Relaxed structures from a DFT study of NH2 adsorbed on θ-TaN(0001), with a full layer of NH in the places of the next N

They can include metastable forms and reference structures, such as a clean host or a free molecule. Learned potentials proposed many of the starting structures, and made any amorphous part.

A slab (H14N49Ta48), relaxed in RPBE with the first 36 atoms held:
111
Lattice="10.2676 0 0 -5.1338 8.892 0 0 0 28.3248" pbc="T T F"
Ta 0 0 5.058
Ta 5.134 0 5.058
Ta 2.566 1.482 5.058
Ta 7.7 1.482 5.058
Ta 0 2.964 5.058
Ta 5.134 2.964 5.058
Ta -2.566 4.446 5.058
Ta 2.566 4.446 5.058
Ta 0 5.928 5.058
Ta 5.134 5.928 5.058
Ta -2.566 7.41 5.058
Ta 2.566 7.41 5.058
N 3.422 0 6.515
N 8.556 0 6.515
N 0.856 1.482 6.515
N 5.99 1.482 6.515
N -1.712 2.964 6.515
N 3.422 2.964 6.515
N 0.856 4.446 6.515
N 5.99 4.446 6.515
N -1.712 5.928 6.515
N 3.422 5.928 6.515
N -4.278 7.41 6.515
N 0.856 7.41 6.515
Ta 0 0 7.971
Ta 5.134 0 7.971
Ta 2.566 1.482 7.971
Ta 7.7 1.482 7.971
Ta 0 2.964 7.971
Ta 5.134 2.964 7.971
Ta -2.566 4.446 7.971
Ta 2.566 4.446 7.971
Ta 0 5.928 7.971
Ta 5.134 5.928 7.971
Ta -2.566 7.41 7.971
Ta 2.566 7.41 7.971
N 3.422 -0.001 9.42
N 0.856 1.48 9.421
N 5.988 1.482 9.421
N -1.712 2.964 9.419
N 3.422 2.963 9.421
N 0.856 4.447 9.421
N 5.988 4.446 9.421
N -1.711 5.928 9.421
N 3.422 5.927 9.42
N -4.279 7.41 9.421
N 0.855 7.41 9.421
N 3.423 8.891 9.421
Ta -0.001 0.001 10.896
Ta 5.133 0 10.895
Ta 2.566 1.482 10.895
Ta 7.7 1.481 10.89
Ta 0 2.963 10.89
Ta 5.135 2.963 10.896
Ta 2.566 4.445 10.895
Ta 7.699 4.446 10.89
Ta -0.001 5.927 10.895
Ta 5.134 5.928 10.895
Ta -2.567 7.409 10.895
Ta 2.567 7.41 10.895
N 8.556 0.004 12.316
N 0.851 1.484 12.314
N 5.993 1.483 12.315
N 3.426 2.964 12.319
N 8.555 2.962 12.272
N 0.85 4.443 12.315
N 5.992 4.443 12.315
N -1.711 5.922 12.316
N 3.421 5.927 12.316
N -4.28 7.413 12.319
N 0.854 7.407 12.319
N -1.711 8.891 12.316
Ta 10.262 0.007 13.795
Ta 2.575 1.479 13.792
Ta 7.712 1.504 13.822
Ta -0.024 2.963 13.821
Ta 5.142 2.961 13.794
Ta 2.572 4.445 13.794
Ta 7.71 4.425 13.822
Ta -0.002 5.922 13.793
Ta 5.128 5.934 13.794
Ta -2.571 7.414 13.794
Ta 2.566 7.401 13.793
Ta -0.007 8.885 13.793
N 0.88 1.466 15.034
N 5.966 1.47 15.036
N -1.708 2.967 14.952
N 3.423 2.963 15.039
N 0.877 4.461 15.034
N 5.963 4.457 15.036
N 3.422 5.927 15.035
N -1.707 5.953 15.036
N -4.279 7.412 15.04
N 0.856 7.409 15.038
N -1.712 8.891 15.036
N 3.424 8.867 15.037
H 3.425 0.004 16.053
H 0.884 1.513 16.052
H 5.99 1.466 16.054
H 3.421 2.971 16.057
H 0.855 4.42 16.052
H 5.986 4.464 16.054
H -1.709 5.943 16.054
H 3.413 5.924 16.053
H -4.279 7.422 16.058
H 0.855 7.401 16.056
H 3.405 8.88 16.055
H -1.157 3.191 17.22
N -0.762 3.351 18.155
H -1.38 4.023 18.616
H -0.88 2.476 18.67
